Relaxed surfaces of Mn10Sb7Ca4Sn3K6 (P4mm)

Miller indices refer to the conventional cell with roughly a = 4.6 Å, c = 39.8 Å. A slab's termination, or an adsorbate's site, needn't be the most stable one. Unless it was free, the lattice is the bulk crystal's, which may come from another functional.

A (001) slab (4 Ca, 6 K, 10 Mn, 7 Sb and 3 Sn atoms), relaxed in r2SCAN with the first 22 atoms held:
30
Lattice="4.5672 0 0 0 4.5672 0 0 0 52.7873" pbc="T T F"
Sn 0 0 12.348
Ca 2.284 2.284 13.096
Ca 0 0 15.649
Sn 2.284 2.284 16.403
Mn 2.284 0 18.071
Mn 0 2.284 18.071
Sb 0 0 19.663
K 2.284 2.284 20.961
K 0 0 23.471
Sb 2.284 2.284 24.798
Mn 2.284 0 26.395
Mn 0 2.284 26.395
Sb 0 0 27.997
K 2.284 2.284 29.294
K 0 0 31.797
Sb 2.284 2.284 33.158
Mn 2.284 0 34.719
Mn 0 2.284 34.719
Sb 0 0 36.429
Ca 2.284 2.284 37.173
Ca 0 0 39.719
Sn 2.284 2.284 40.417
K 0 0 7.79
Sb 2.284 2.284 9.092
Mn 2.284 0 10.683
Mn 0 2.284 10.683
Mn 2.284 0 42.099
Mn 0 2.284 42.099
Sb 0 0 43.687
K 2.284 2.284 45.005

A (001) slab (4 Ca, 6 K, 10 Mn, 7 Sb and 3 Sn atoms), relaxed in r2SCAN with the first 22 atoms held:
30
Lattice="4.5672 0 0 0 4.5672 0 0 0 52.7965" pbc="T T F"
Sb 0 0 12.306
K 2.284 2.284 13.603
K 0 0 16.106
Sb 2.284 2.284 17.467
Mn 2.284 0 19.027
Mn 0 2.284 19.027
Sb 0 0 20.738
Ca 2.284 2.284 21.482
Ca 0 0 24.028
Sn 2.284 2.284 24.726
Mn 2.284 0 26.414
Mn 0 2.284 26.414
Sb 0 0 28.003
K 2.284 2.284 29.316
K 0 0 31.836
Sb 2.284 2.284 33.144
Mn 2.284 0 34.733
Mn 0 2.284 34.733
Sn 0 0 36.404
Ca 2.284 2.284 37.152
Ca 0 0 39.705
Sn 2.284 2.284 40.458
K 0 0 7.78
Sb 2.284 2.284 9.105
Mn 2.284 0 10.703
Mn 0 2.284 10.703
Mn 2.284 0 42.124
Mn 0 2.284 42.124
Sb 0 0 43.715
K 2.284 2.284 45.014
